Relaxed structures from a DFT study of perovskite CaHfO3; (001) film at -3% biaxial strain

They can include metastable forms, forms that only their symmetry keeps from distorting, and reference structures, such as a clean host or a free molecule. Many lattices were held, and may come from another functional. Learned potentials proposed many of the starting structures, and made any amorphous part.

A crystal, started in the perovskite structure (CaHfO3), relaxed in PBEsol while clamped as a (001) film:
{"group": "P2_1/m", "cell": {"a": 5.505, "b": 7.71, "c": 5.69, "beta": 92.96}, "sites": [["Ca", "2e", 0.0193, 0.25, 0.5545], ["Ca", "2e", 0.4924, 0.25, 0.0541], ["Hf", "2a", 0, 0, 0], ["Hf", "2d", 0.5, 0, 0.5], ["O", "2e", 0.1153, 0.75, 0.052], ["O", "2e", 0.3846, 0.75, 0.5363], ["O", "4f", 0.1967, 0.065, 0.3], ["O", "4f", 0.3014, 0.0534, 0.7993]]}

A crystal, started in the perovskite structure (CaHfO3), relaxed in r2SCAN+rVV10 while clamped as a (001) film:
{"group": "P2_1/m", "cell": {"a": 5.509, "b": 7.714, "c": 5.692, "beta": 92.96}, "sites": [["Ca", "2e", 0.0187, 0.25, 0.5543], ["Ca", "2e", 0.4927, 0.25, 0.0541], ["Hf", "2a", 0, 0, 0], ["Hf", "2d", 0.5, 0, 0.5], ["O", "2e", 0.1137, 0.75, 0.0508], ["O", "2e", 0.3862, 0.75, 0.5352], ["O", "4f", 0.1965, 0.0639, 0.3001], ["O", "4f", 0.3017, 0.0525, 0.7994]]}

A crystal, started in the perovskite structure (CaHfO3), relaxed in LDA while clamped as a (001) film:
{"group": "P2_1/m", "cell": {"a": 5.45, "b": 7.639, "c": 5.646, "beta": 93.01}, "sites": [["Ca", "2e", 0.0205, 0.25, 0.5568], ["Ca", "2e", 0.4919, 0.25, 0.0562], ["Hf", "2a", 0, 0, 0], ["Hf", "2d", 0.5, 0, 0.5], ["O", "2e", 0.1183, 0.75, 0.0541], ["O", "2e", 0.3818, 0.75, 0.5379], ["O", "4f", 0.1956, 0.0668, 0.3009], ["O", "4f", 0.3025, 0.0545, 0.8002]]}
